Relaxed structures: P213 ZrOS(100) on Cmce LaOS(201)

3 cells of ZrOS(100) on 2 of LaOS(201), with [010] along [010]; the film is strained by +3.8% and +3.5% in the plane and −3.5% along its normal. The learned potential PET-MAD placed the film on the substrate, for up to three pairs of terminations. DFT then relaxed up to 6 Å on each side of the interface, with the rest of the substrate held and the rest of the film rigid, and the same atoms of each slab alone.

The interface (36 La, 78 O, 78 S and 42 Zr atoms), relaxed in r2SCAN+rVV10:
234
Lattice="5.9275 0 0 0 17.7275 0 0 0 53.76" pbc="T T F"
S 4.667 0.843 7.431
S 1.704 9.707 7.431
O 1.775 4.88 7.527
O 4.739 13.743 7.527
La 0.291 3.347 7.928
La 3.255 12.211 7.928
S 0.141 0.544 8.955
S 3.104 9.408 8.955
La 2.875 5.381 9.313
La 5.839 14.245 9.313
O 4.566 3.624 9.55
O 1.602 12.488 9.55
O 1.632 3.463 9.815
O 4.596 12.326 9.815
La 3.195 1.593 9.98
La 0.231 10.457 9.98
S 0.786 7.49 10.192
S 3.75 16.353 10.192
S 5.17 6.521 11.265
S 2.207 15.385 11.265
La 0.094 3.405 11.592
La 3.058 12.268 11.592
O 1.579 1.47 11.822
O 4.543 10.333 11.822
O 4.525 1.612 11.911
O 1.561 10.475 11.911
La 2.972 8.54 12.178
La 0.008 17.403 12.178
S 2.227 5.52 12.394
S 5.191 14.384 12.394
S 3.703 4.492 13.504
S 0.739 13.356 13.504
La 2.964 1.43 13.738
La 0 10.293 13.738
O 1.45 8.43 14.055
O 4.413 8.43 14.055
O 1.45 17.293 14.055
O 4.413 17.293 14.055
La 0 6.566 14.371
La 2.964 15.429 14.371
S 0.739 3.503 14.605
S 3.703 12.367 14.605
S 5.188 2.513 15.707
S 2.224 11.377 15.707
La 2.964 8.315 15.942
La 0 17.178 15.942
O 1.514 6.451 16.258
O 4.478 6.451 16.258
O 1.514 15.315 16.258
O 4.478 15.315 16.258
La 2.964 4.587 16.574
La 0 13.451 16.574
S 2.224 1.524 16.808
S 5.188 10.388 16.808
S 3.703 0.535 17.91
S 0.739 9.399 17.91
La 0 6.336 18.145
La 2.964 15.2 18.145
O 1.45 4.472 18.461
O 4.413 4.472 18.461
O 1.45 13.336 18.461
O 4.413 13.336 18.461
La 0 2.608 18.777
La 2.964 11.472 18.777
S 3.703 8.409 19.012
S 0.739 17.273 19.012
S 2.224 7.42 20.114
S 5.188 16.284 20.114
La 2.964 4.357 20.348
La 0 13.221 20.348
O 1.514 2.494 20.664
O 4.478 2.494 20.664
O 1.514 11.357 20.664
O 4.478 11.357 20.664
La 2.964 0.629 20.98
La 0 9.493 20.98
S 5.188 6.431 21.215
S 2.224 15.295 21.215
S 3.697 14.289 22.315
S 0.693 5.457 22.399
La 0.018 2.375 22.586
La 2.951 11.25 22.558
O 1.497 0.498 22.865
O 4.449 0.478 22.861
O 1.423 9.361 22.903
O 4.386 9.363 22.863
La 0.057 16.363 23.094
La 2.9 7.482 23.211
S 0.763 13.37 23.323
S 3.665 4.529 23.369
S 2.202 3.545 24.514
S 5.242 12.386 24.477
La 5.863 9.286 24.716
La 3.034 0.459 24.79
O 4.603 16.015 24.952
O 4.353 7.451 25.071
O 1.588 16.135 25.07
O 1.332 7.375 25.268
La 3.046 14.422 25.283
La 5.619 5.499 25.397
S 5.128 2.491 25.514
S 1.977 11.445 25.655
S 0.82 1.532 26.407
S 3.695 10.485 26.358
La 0.037 16.596 26.822
La 2.806 7.605 27.046
O 3.913 5.518 27.056
O 3.614 17.247 27.079
O 1.641 3.863 28.634
S 4.664 14.468 28.633
O 1.432 15.752 28.614
Zr 3.485 4.525 28.703
S 5.03 8.526 28.7
O 1.845 9.482 28.751
S 4.909 2.518 28.899
Zr 3.446 10.62 28.85
Zr 3.241 16.634 28.854
S 2.213 6.522 29.732
S 2.102 12.414 29.744
O 5.034 5.491 29.812
O 5.066 11.437 29.817
O 4.959 17.354 29.819
S 1.996 0.681 29.972
Zr 0.578 4.115 30.255
Zr 0.627 10.041 30.267
Zr 0.45 16.006 30.363
Zr 4.507 7.064 31.019
Zr 4.444 13.011 31.045
Zr 4.478 1.255 31.104
S 3.016 3.574 31.548
O 0.189 8.425 31.483
S 3.072 9.495 31.514
O 0.102 14.312 31.481
S 2.965 15.364 31.51
O 0.133 2.547 31.592
S 0.072 5.611 32.546
S 0.049 11.501 32.536
O 3.157 6.612 32.581
O 3.13 12.518 32.586
S 0.034 17.387 32.578
O 3.167 0.695 32.651
Zr 1.512 1.976 33.011
Zr 1.518 7.876 33.003
Zr 1.481 13.795 33.019
Zr 3.534 4.951 33.819
Zr 3.534 10.86 33.819
Zr 3.534 16.77 33.819
S 5.001 2.63 34.322
O 1.925 3.62 34.268
S 5.001 8.54 34.322
O 1.925 9.53 34.268
S 5.001 14.449 34.322
O 1.925 15.439 34.268
S 2.037 0.574 35.264
O 4.89 5.494 35.319
S 2.037 6.483 35.264
O 4.89 11.403 35.319
S 2.037 12.393 35.264
O 4.89 17.312 35.319
Zr 0.574 4.163 35.77
Zr 0.574 10.072 35.77
Zr 0.574 15.982 35.77
Zr 4.48 1.21 36.572
Zr 4.48 7.119 36.572
Zr 4.48 13.028 36.572
O 0.161 2.539 37.024
O 0.161 8.448 37.024
O 0.161 14.357 37.024
S 3.014 3.533 37.076
S 3.014 9.442 37.076
S 3.014 15.351 37.076
S 0.053 5.584 38.018
S 0.053 11.493 38.018
S 0.053 17.403 38.018
O 3.128 0.67 38.074
O 3.128 6.579 38.074
O 3.128 12.489 38.074
Zr 1.517 1.997 38.522
Zr 1.517 7.906 38.522
Zr 1.517 13.815 38.522
Zr 3.534 4.951 39.33
Zr 3.534 10.86 39.33
Zr 3.534 16.77 39.33
S 5.001 2.63 39.833
O 1.925 3.62 39.779
S 5.001 8.54 39.833
O 1.925 9.53 39.779
S 5.001 14.449 39.833
O 1.925 15.439 39.779
S 2.037 0.574 40.774
O 4.89 5.494 40.83
S 2.037 6.483 40.774
O 4.89 11.403 40.83
S 2.037 12.393 40.774
O 4.89 17.312 40.83
Zr 0.574 4.163 41.281
Zr 0.574 10.072 41.281
Zr 0.574 15.982 41.281
Zr 4.438 1.263 42.063
Zr 4.438 7.173 42.063
Zr 4.438 13.082 42.063
O 0.17 2.508 42.495
S 2.997 3.548 42.539
O 0.17 8.417 42.495
S 2.997 9.457 42.539
O 0.17 14.326 42.495
S 2.997 15.367 42.539
O 3.108 0.721 43.554
S 0.069 5.546 43.588
O 3.108 6.63 43.554
S 0.069 11.456 43.588
O 3.108 12.54 43.554
S 0.069 17.365 43.588
Zr 1.502 2.043 44.075
Zr 1.502 7.952 44.075
Zr 1.502 13.862 44.075
Zr 3.469 5.004 44.797
Zr 3.469 10.913 44.797
Zr 3.469 16.822 44.797
S 5.128 2.651 45.315
O 2.049 3.623 45.299
S 5.128 8.56 45.315
O 2.049 9.532 45.299
S 5.128 14.469 45.315
O 2.049 15.441 45.299
Zr 0.395 4.683 46.049
Zr 0.395 10.592 46.049
Zr 0.395 16.501 46.049
S 1.943 0.676 46.304
S 1.943 6.586 46.304
S 1.943 12.495 46.304
O 4.575 5.391 46.374
O 4.575 11.3 46.374
O 4.575 17.21 46.374

The strained slab of P213 ZrOS(100) alone (42 O, 42 S and 42 Zr atoms), relaxed in r2SCAN+rVV10:
126
Lattice="5.9275 0 0 0 17.7275 0 0 0 30.72" pbc="T T F"
O 1.614 3.707 6.545
O 1.614 9.617 6.545
O 1.614 15.526 6.545
S 4.89 2.536 6.607
S 4.89 8.445 6.607
S 4.89 14.354 6.607
Zr 3.35 4.434 6.862
Zr 3.35 10.343 6.862
Zr 3.35 16.252 6.862
S 2.144 0.554 7.59
O 4.995 5.5 7.615
S 2.144 6.463 7.59
O 4.995 11.409 7.615
S 2.144 12.372 7.59
O 4.995 17.319 7.615
Zr 0.495 4.119 8.102
Zr 0.495 10.028 8.102
Zr 0.495 15.938 8.102
Zr 4.447 1.168 8.828
Zr 4.447 7.077 8.828
Zr 4.447 12.986 8.828
S 3.022 3.564 9.322
S 3.022 9.474 9.322
S 3.022 15.383 9.322
O 0.13 2.486 9.352
O 0.13 8.395 9.352
O 0.13 14.304 9.352
O 3.117 0.691 10.415
S 0.021 5.574 10.367
O 3.117 6.6 10.415
S 0.021 11.483 10.367
O 3.117 12.51 10.415
S 0.021 17.392 10.367
Zr 1.465 1.946 10.828
Zr 1.465 7.855 10.828
Zr 1.465 13.764 10.828
Zr 3.527 4.952 11.63
Zr 3.527 10.861 11.63
Zr 3.527 16.771 11.63
S 4.994 2.631 12.133
O 1.918 3.622 12.079
S 4.994 8.54 12.133
O 1.918 9.531 12.079
S 4.994 14.45 12.133
O 1.918 15.44 12.079
S 2.03 0.575 13.075
O 4.883 5.495 13.13
S 2.03 6.484 13.075
O 4.883 11.404 13.13
S 2.03 12.393 13.075
O 4.883 17.314 13.13
Zr 0.567 4.164 13.581
Zr 0.567 10.073 13.581
Zr 0.567 15.983 13.581
Zr 4.472 1.211 14.383
Zr 4.472 7.12 14.383
Zr 4.472 13.029 14.383
O 0.154 2.54 14.835
O 0.154 8.449 14.835
O 0.154 14.358 14.835
S 3.006 3.534 14.887
S 3.006 9.443 14.887
S 3.006 15.352 14.887
S 0.046 5.585 15.829
S 0.046 11.494 15.829
S 0.046 17.404 15.829
O 3.121 0.671 15.885
O 3.121 6.58 15.885
O 3.121 12.49 15.885
Zr 1.51 1.998 16.333
Zr 1.51 7.907 16.333
Zr 1.51 13.816 16.333
Zr 3.527 4.952 17.141
Zr 3.527 10.861 17.141
Zr 3.527 16.771 17.141
S 4.994 2.631 17.644
O 1.918 3.622 17.59
S 4.994 8.54 17.644
O 1.918 9.531 17.59
S 4.994 14.45 17.644
O 1.918 15.44 17.59
S 2.03 0.575 18.585
O 4.883 5.495 18.641
S 2.03 6.484 18.585
O 4.883 11.404 18.641
S 2.03 12.393 18.585
O 4.883 17.314 18.641
Zr 0.567 4.164 19.092
Zr 0.567 10.073 19.092
Zr 0.567 15.983 19.092
Zr 4.431 1.264 19.874
Zr 4.431 7.174 19.874
Zr 4.431 13.083 19.874
O 0.163 2.509 20.306
O 0.163 8.418 20.306
O 0.163 14.327 20.306
S 2.989 3.549 20.35
S 2.989 9.458 20.35
S 2.989 15.367 20.35
O 3.1 0.722 21.365
S 0.061 5.548 21.399
O 3.1 6.631 21.365
S 0.061 11.457 21.399
O 3.1 12.54 21.365
S 0.061 17.366 21.399
Zr 1.495 2.044 21.886
Zr 1.495 7.953 21.886
Zr 1.495 13.863 21.886
Zr 3.461 5.005 22.608
Zr 3.461 10.914 22.608
Zr 3.461 16.823 22.608
S 5.121 2.652 23.126
O 2.042 3.624 23.11
S 5.121 8.561 23.126
O 2.042 9.533 23.11
S 5.121 14.47 23.126
O 2.042 15.442 23.11
Zr 0.388 4.684 23.86
Zr 0.388 10.593 23.86
Zr 0.388 16.502 23.86
S 1.936 0.677 24.115
S 1.936 6.587 24.115
S 1.936 12.496 24.115
O 4.568 5.392 24.185
O 4.568 11.301 24.185
O 4.568 17.211 24.185

The strained slab of P213 ZrOS(100) alone (42 O, 42 S and 42 Zr atoms), relaxed in r2SCAN+rVV10:
126
Lattice="5.9275 0 0 0 17.7275 0 0 0 32" pbc="T T F"
O 4.698 3.237 6.963
S 1.713 4.056 7.003
O 4.698 9.146 6.963
S 1.713 9.965 7.003
O 4.698 15.055 6.963
S 1.713 15.874 7.003
Zr 0.215 2.159 7.647
Zr 0.215 8.068 7.647
Zr 0.215 13.977 7.647
Zr 3.941 4.61 8.207
Zr 3.941 10.52 8.207
Zr 3.941 16.429 8.207
O 5.563 0.186 8.406
O 5.563 6.095 8.406
O 5.563 12.004 8.406
S 2.585 1.087 8.586
S 2.585 6.996 8.586
S 2.585 12.905 8.586
S 5.502 3.199 9.767
O 2.685 4.113 9.768
S 5.501 9.108 9.767
O 2.685 10.022 9.768
S 5.501 15.017 9.767
O 2.685 15.931 9.768
Zr 1.005 5.445 9.936
Zr 1.005 11.354 9.936
Zr 1.005 17.264 9.936
Zr 2.976 2.429 10.946
Zr 2.976 8.338 10.946
Zr 2.976 14.248 10.946
O 1.371 1.121 11.288
O 1.371 7.03 11.288
O 1.371 12.94 11.288
S 4.482 0.165 11.375
S 4.482 6.074 11.375
S 4.482 11.983 11.375
S 1.497 4.003 12.337
S 1.497 9.912 12.337
S 1.497 15.821 12.337
O 4.35 3.014 12.393
O 4.35 8.923 12.393
O 4.35 14.832 12.393
Zr 0.034 1.683 12.844
Zr 0.034 7.592 12.844
Zr 0.034 13.501 12.844
Zr 3.939 4.638 13.646
Zr 3.939 10.548 13.646
Zr 3.939 16.457 13.646
O 5.549 0.058 14.097
S 2.474 1.053 14.149
O 5.549 5.968 14.097
S 2.474 6.962 14.149
O 5.549 11.877 14.097
S 2.474 12.871 14.149
S 5.441 3.104 15.092
O 2.588 4.099 15.148
S 5.441 9.013 15.092
O 2.588 10.008 15.148
S 5.441 14.922 15.092
O 2.588 15.918 15.148
Zr 0.977 5.426 15.596
Zr 0.977 11.335 15.596
Zr 0.977 17.244 15.596
Zr 2.994 2.471 16.404
Zr 2.994 8.38 16.404
Zr 2.994 14.289 16.404
S 4.461 0.15 16.907
O 1.385 1.14 16.853
S 4.461 6.059 16.907
O 1.385 7.049 16.853
S 4.461 11.968 16.907
O 1.385 12.959 16.853
S 1.497 4.003 17.848
S 1.497 9.912 17.848
S 1.497 15.821 17.848
O 4.35 3.014 17.904
O 4.35 8.923 17.904
O 4.35 14.832 17.904
Zr 0.034 1.683 18.355
Zr 0.034 7.592 18.355
Zr 0.034 13.501 18.355
Zr 3.939 4.638 19.156
Zr 3.939 10.548 19.156
Zr 3.939 16.457 19.156
O 5.549 0.058 19.608
O 5.549 5.968 19.608
O 5.549 11.877 19.608
S 2.474 1.053 19.66
S 2.474 6.962 19.66
S 2.474 12.871 19.66
S 5.422 3.123 20.622
S 5.422 9.032 20.622
S 5.422 14.942 20.622
O 2.605 4.07 20.709
O 2.605 9.979 20.709
O 2.605 15.889 20.709
Zr 1.006 5.385 21.043
Zr 1.006 11.294 21.043
Zr 1.006 17.203 21.043
Zr 2.951 2.49 22.07
Zr 2.951 8.399 22.07
Zr 2.951 14.309 22.07
S 4.394 0.251 22.225
O 1.276 1.151 22.234
S 4.394 6.16 22.225
O 1.276 7.06 22.234
S 4.394 12.069 22.225
O 1.276 12.969 22.234
S 1.386 4.037 23.415
S 1.386 9.947 23.415
S 1.386 15.856 23.415
O 4.338 3.149 23.588
O 4.338 9.058 23.588
O 4.338 14.967 23.588
Zr 0.022 1.665 23.795
Zr 0.022 7.574 23.795
Zr 0.022 13.483 23.795
Zr 3.746 5.114 24.326
Zr 3.746 11.024 24.326
Zr 3.746 16.933 24.326
O 5.2 0.265 25.03
S 2.24 1.105 25.023
O 5.2 6.174 25.03
S 2.24 7.014 25.023
O 5.2 12.083 25.03
S 2.24 12.923 25.023

The interface (36 La, 78 O, 78 S and 42 Zr atoms), relaxed in r2SCAN+rVV10:
234
Lattice="5.9275 0 0 0 17.7275 0 0 0 53.76" pbc="T T F"
S 4.667 0.843 6.758
S 1.704 9.707 6.758
O 1.775 4.88 6.854
O 4.739 13.743 6.854
La 0.291 3.347 7.255
La 3.255 12.211 7.255
S 0.141 0.544 8.282
S 3.104 9.408 8.282
La 2.875 5.381 8.639
La 5.839 14.245 8.639
O 4.566 3.624 8.877
O 1.602 12.488 8.877
O 1.632 3.463 9.142
O 4.596 12.326 9.142
La 3.195 1.593 9.307
La 0.231 10.457 9.307
S 0.786 7.49 9.519
S 3.75 16.353 9.519
S 5.17 6.521 10.592
S 2.207 15.385 10.592
La 0.094 3.405 10.919
La 3.058 12.268 10.919
O 1.579 1.47 11.149
O 4.543 10.333 11.149
O 4.525 1.612 11.238
O 1.561 10.475 11.238
La 2.972 8.54 11.505
La 0.008 17.403 11.505
S 2.227 5.52 11.721
S 5.191 14.384 11.721
S 3.703 4.492 12.831
S 0.739 13.356 12.831
La 2.964 1.43 13.065
La 0 10.293 13.065
O 1.45 8.43 13.381
O 4.413 8.43 13.381
O 1.45 17.293 13.381
O 4.413 17.293 13.381
La 0 6.566 13.698
La 2.964 15.429 13.698
S 0.739 3.503 13.932
S 3.703 12.367 13.932
S 5.188 2.513 15.034
S 2.224 11.377 15.034
La 2.964 8.315 15.268
La 0 17.178 15.268
O 1.514 6.451 15.585
O 4.478 6.451 15.585
O 1.514 15.315 15.585
O 4.478 15.315 15.585
La 2.964 4.587 15.901
La 0 13.451 15.901
S 2.224 1.524 16.135
S 5.188 10.388 16.135
S 3.703 0.535 17.237
S 0.739 9.399 17.237
La 0 6.336 17.472
La 2.964 15.2 17.472
O 1.45 4.472 17.788
O 4.413 4.472 17.788
O 1.45 13.336 17.788
O 4.413 13.336 17.788
La 0 2.608 18.104
La 2.964 11.472 18.104
S 3.703 8.409 18.338
S 0.739 17.273 18.338
S 2.224 7.42 19.44
S 5.188 16.284 19.44
La 2.964 4.357 19.675
La 0 13.221 19.675
O 1.514 2.494 19.991
O 4.478 2.494 19.991
O 1.514 11.357 19.991
O 4.478 11.357 19.991
La 2.964 0.629 20.307
La 0 9.493 20.307
S 5.188 6.431 20.542
S 2.224 15.295 20.542
S 3.669 14.257 21.649
S 0.676 5.453 21.766
La 5.905 2.412 21.904
La 3.005 11.214 21.869
O 1.401 0.488 22.201
O 4.328 0.519 22.236
O 1.5 9.32 22.204
O 4.471 9.357 22.21
La 5.829 16.351 22.43
La 3.043 7.477 22.544
S 0.803 13.342 22.631
S 3.776 4.421 22.886
S 2.107 3.468 23.75
S 5.182 12.463 23.729
La 2.822 0.426 24.058
La 0.116 9.396 24.104
O 1.317 16.193 24.306
O 4.315 16.181 24.332
O 4.625 7.422 24.405
La 2.808 14.322 24.532
O 1.63 7.348 24.57
S 2.556 11.344 24.839
La 0.11 5.667 24.991
S 5.203 2.38 25.068
S 4.092 10.613 26.083
La 5.728 16.286 26.156
S 0.657 1.358 26.251
La 3.221 7.846 26.305
S 2.447 4.329 26.917
S 1.03 9.704 27.003
O 0.16 14.234 26.95
S 2.75 15.869 27.029
O 5.227 6.864 27.218
O 2.383 12.45 27.923
O 2.778 0.814 28.08
O 2.026 6.926 28.123
Zr 1.727 2.433 28.34
Zr 1.398 14.078 28.381
Zr 0.313 7.94 28.502
Zr 2.389 10.966 29.159
Zr 2.488 5.373 29.295
Zr 2.599 17.052 29.365
O 0.837 15.906 29.504
S 3.956 3.044 29.642
O 0.936 4.042 29.594
S 3.906 8.835 29.601
S 3.916 14.754 29.717
O 0.79 9.803 29.773
S 1.139 1.015 30.577
O 4.014 5.918 30.596
O 3.888 11.707 30.555
S 1.037 12.699 30.588
O 4.081 17.697 30.632
S 1.004 6.802 30.808
Zr 5.536 4.507 31.109
Zr 5.432 10.418 31.139
Zr 5.541 16.267 31.126
Zr 3.518 1.571 31.916
Zr 3.501 7.464 31.947
Zr 3.492 13.305 31.864
O 5.128 2.873 32.349
S 2.053 3.873 32.434
O 5.087 8.772 32.37
O 5.115 14.653 32.365
S 2.026 15.697 32.393
S 2.058 9.772 32.453
S 5.004 0.011 33.367
O 2.151 1 33.422
S 5.004 5.92 33.367
O 2.151 6.909 33.422
S 5.004 11.829 33.367
O 2.151 12.818 33.422
Zr 0.54 2.331 33.873
Zr 0.54 8.24 33.873
Zr 0.54 14.149 33.873
Zr 2.562 5.284 34.675
Zr 2.562 11.194 34.675
Zr 2.562 17.103 34.675
O 0.953 3.955 35.127
O 0.953 9.864 35.127
O 0.953 15.774 35.127
S 4.028 2.961 35.178
S 4.028 8.87 35.178
S 4.028 14.779 35.178
S 1.061 0.91 36.121
S 1.061 6.819 36.121
S 1.061 12.728 36.121
O 3.913 5.824 36.177
O 3.913 11.733 36.177
O 3.913 17.642 36.177
Zr 5.525 4.497 36.625
Zr 5.525 10.406 36.625
Zr 5.525 16.315 36.625
Zr 3.508 1.543 37.433
Zr 3.508 7.452 37.433
Zr 3.508 13.361 37.433
O 5.117 2.873 37.882
S 2.041 3.864 37.936
O 5.117 8.783 37.882
S 2.041 9.773 37.936
O 5.117 14.692 37.882
S 2.041 15.682 37.936
S 5.004 0.011 38.877
O 2.151 1 38.933
S 5.004 5.92 38.877
O 2.151 6.909 38.933
S 5.004 11.829 38.877
O 2.151 12.818 38.933
Zr 0.54 2.331 39.384
Zr 0.54 8.24 39.384
Zr 0.54 14.149 39.384
Zr 2.562 5.284 40.185
Zr 2.562 11.194 40.185
Zr 2.562 17.103 40.185
O 0.953 3.955 40.637
O 0.953 9.864 40.637
O 0.953 15.774 40.637
S 4.028 2.961 40.689
S 4.028 8.87 40.689
S 4.028 14.779 40.689
S 1.019 0.905 41.595
S 1.019 6.814 41.595
S 1.019 12.723 41.595
O 3.949 5.818 41.7
O 3.949 11.727 41.7
O 3.949 17.637 41.7
Zr 5.538 4.479 42.17
Zr 5.538 10.388 42.17
Zr 5.538 16.297 42.17
Zr 3.601 1.571 42.888
Zr 3.601 7.481 42.888
Zr 3.601 13.39 42.888
S 2.042 3.931 43.317
S 2.042 9.84 43.317
S 2.042 15.749 43.317
O 5.085 2.932 43.545
O 5.085 8.841 43.545
O 5.085 14.75 43.545
O 2.143 1.087 44.226
O 2.143 6.997 44.226
O 2.143 12.906 44.226
S 4.915 0.049 44.606
S 4.915 5.958 44.606
S 4.915 11.867 44.606
Zr 0.721 2.385 44.936
Zr 0.721 8.294 44.936
Zr 0.721 14.203 44.936
Zr 2.36 5.406 45.515
Zr 2.36 11.315 45.515
Zr 2.36 17.225 45.515
O 1.272 3.863 46.077
O 1.272 9.772 46.077
O 1.272 15.681 46.077
S 1.345 1 47.055
S 1.345 6.909 47.055
S 1.345 12.819 47.055

The strained slab of P213 ZrOS(100) alone (42 O, 42 S and 42 Zr atoms), relaxed in r2SCAN+rVV10:
126
Lattice="5.9275 0 0 0 17.7275 0 0 0 33.6" pbc="T T F"
S 2.199 15.83 6.723
S 2.515 4.192 6.795
S 1.566 9.902 6.835
O 2.513 0.836 7.753
O 1.642 6.865 7.782
O 2.594 12.534 7.778
Zr 1.812 2.543 8.311
Zr 0.557 8.385 8.322
Zr 1.739 14.197 8.302
Zr 2.386 5.538 8.988
Zr 2.491 11.031 8.989
Zr 2.525 17.112 9.041
S 4.051 8.857 9.31
S 3.952 2.985 9.533
O 0.906 4.161 9.455
S 3.93 14.765 9.467
O 0.907 15.843 9.499
O 0.936 9.84 9.686
S 1.116 0.994 10.437
O 3.979 5.939 10.368
O 3.977 11.729 10.415
S 1.086 12.696 10.419
O 4.032 17.681 10.408
S 1.039 6.945 10.631
Zr 5.512 4.559 10.963
Zr 5.484 10.452 11.027
Zr 5.546 16.329 10.963
Zr 3.525 1.55 11.732
Zr 3.502 7.459 11.75
Zr 3.503 13.337 11.707
O 5.131 2.897 12.179
O 5.081 8.805 12.21
O 5.124 14.673 12.16
S 2.051 3.892 12.272
S 2.087 9.792 12.303
S 2.054 15.697 12.268
S 5.017 0.029 13.2
S 5.017 5.939 13.2
S 5.017 11.848 13.2
O 2.164 1.018 13.255
O 2.164 6.928 13.255
O 2.164 12.837 13.255
Zr 0.553 2.349 13.706
Zr 0.553 8.259 13.706
Zr 0.553 14.168 13.706
Zr 2.575 5.303 14.508
Zr 2.575 11.212 14.508
Zr 2.575 17.121 14.508
S 4.04 2.98 15.011
O 0.965 3.974 14.96
S 4.04 8.889 15.011
O 0.965 9.883 14.96
S 4.04 14.798 15.011
O 0.965 15.792 14.96
S 1.073 0.928 15.954
O 3.926 5.842 16.01
S 1.073 6.838 15.954
O 3.926 11.752 16.01
S 1.073 12.747 15.954
O 3.926 17.661 16.01
Zr 5.537 4.516 16.458
Zr 5.537 10.425 16.458
Zr 5.537 16.334 16.458
Zr 3.52 1.561 17.266
Zr 3.52 7.471 17.266
Zr 3.52 13.38 17.266
O 5.129 2.892 17.715
O 5.129 8.801 17.715
O 5.129 14.711 17.715
S 2.053 3.882 17.769
S 2.053 9.791 17.769
S 2.053 15.701 17.769
S 5.017 0.029 18.71
S 5.017 5.939 18.71
S 5.017 11.848 18.71
O 2.164 1.018 18.766
O 2.164 6.928 18.766
O 2.164 12.837 18.766
Zr 0.553 2.349 19.217
Zr 0.553 8.259 19.217
Zr 0.553 14.168 19.217
Zr 2.575 5.303 20.018
Zr 2.575 11.212 20.018
Zr 2.575 17.121 20.018
S 4.04 2.98 20.522
O 0.965 3.974 20.47
S 4.04 8.889 20.522
O 0.965 9.883 20.47
S 4.04 14.798 20.522
O 0.965 15.792 20.47
S 1.031 0.924 21.428
S 1.031 6.833 21.428
S 1.031 12.742 21.428
O 3.962 5.837 21.533
O 3.962 11.746 21.533
O 3.962 17.655 21.533
Zr 5.551 4.498 22.003
Zr 5.551 10.407 22.003
Zr 5.551 16.316 22.003
Zr 3.614 1.59 22.721
Zr 3.614 7.5 22.721
Zr 3.614 13.409 22.721
S 2.054 3.95 23.15
S 2.054 9.859 23.15
S 2.054 15.768 23.15
O 5.098 2.951 23.378
O 5.098 8.86 23.378
O 5.098 14.769 23.378
O 2.155 1.106 24.059
O 2.155 7.015 24.059
O 2.155 12.924 24.059
S 4.927 0.068 24.439
S 4.927 5.977 24.439
S 4.927 11.886 24.439
Zr 0.734 2.404 24.769
Zr 0.734 8.313 24.769
Zr 0.734 14.222 24.769
Zr 2.372 5.425 25.348
Zr 2.372 11.334 25.348
Zr 2.372 17.243 25.348
O 1.284 3.882 25.91
O 1.284 9.791 25.91
O 1.284 15.7 25.91
S 1.357 1.019 26.888
S 1.357 6.928 26.888
S 1.357 12.837 26.888
